Relaxed crystal structures

Sr3(BO3)2 (R-3c), relaxed in r2SCAN:
{"group": "R-3c", "cell": {"a": 9.055, "c": 12.534}, "sites": [["Sr", "18e", 0.3547, 0, 0.25], ["B", "12c", 0, 0, 0.1156], ["O", "36f", 0.1581, 0.01, 0.1143]]}

Sr3Sc2O6 (R-3c), relaxed in r2SCAN:
{"group": "R-3c", "cell": {"a": 9.835, "c": 11.223}, "sites": [["Sc", "6a", 0, 0, 0.25], ["Sr", "18e", 0.3619, 0, 0.25], ["Sc", "6b", 0, 0, 0], ["O", "36f", 0.1718, 0.0191, 0.1197]]}

Sr3Sc2O6 (I4/mmm), relaxed in r2SCAN:
{"group": "I4/mmm", "cell": {"a": 4.056, "c": 20.069}, "sites": [["Sr", "2a", 0, 0, 0], ["Sr", "4e", 0, 0, 0.181], ["Sc", "4e", 0, 0, 0.6014], ["O", "4e", 0, 0, 0.6987], ["O", "8g", 0, 0.5, 0.0826]]}

Sr2Be2TiO6 (R-3m), relaxed in r2SCAN:
{"group": "R-3m", "cell": {"a": 5.327, "c": 15.381}, "sites": [["Ti", "3a", 0, 0, 0], ["Sr", "6c", 0, 0, 0.2213], ["Be", "6c", 0, 0, 0.4145], ["O", "18h", 0.168, 0.336, 0.078]]}

Sr3Ca3(BO3)4 (R32), relaxed in r2SCAN:
{"group": "R32", "cell": {"a": 8.824, "c": 12.363}, "sites": [["Sr", "9d", 0.3539, 0, 0], ["Ca", "9e", 0.6467, 0, 0.5], ["B", "6c", 0, 0, 0.1431], ["B", "6c", 0, 0, 0.3763], ["O", "18f", 0.1621, 0.012, 0.8559], ["O", "18f", 0.8381, 0.9906, 0.6259]]}

Sr3MgZrO6 (R-3c), relaxed in r2SCAN:
{"group": "R-3c", "cell": {"a": 9.765, "c": 11.083}, "sites": [["Zr", "6a", 0, 0, 0.25], ["Sr", "18e", 0.3679, 0, 0.25], ["Mg", "6b", 0, 0, 0], ["O", "36f", 0.171, 0.0181, 0.1215]]}
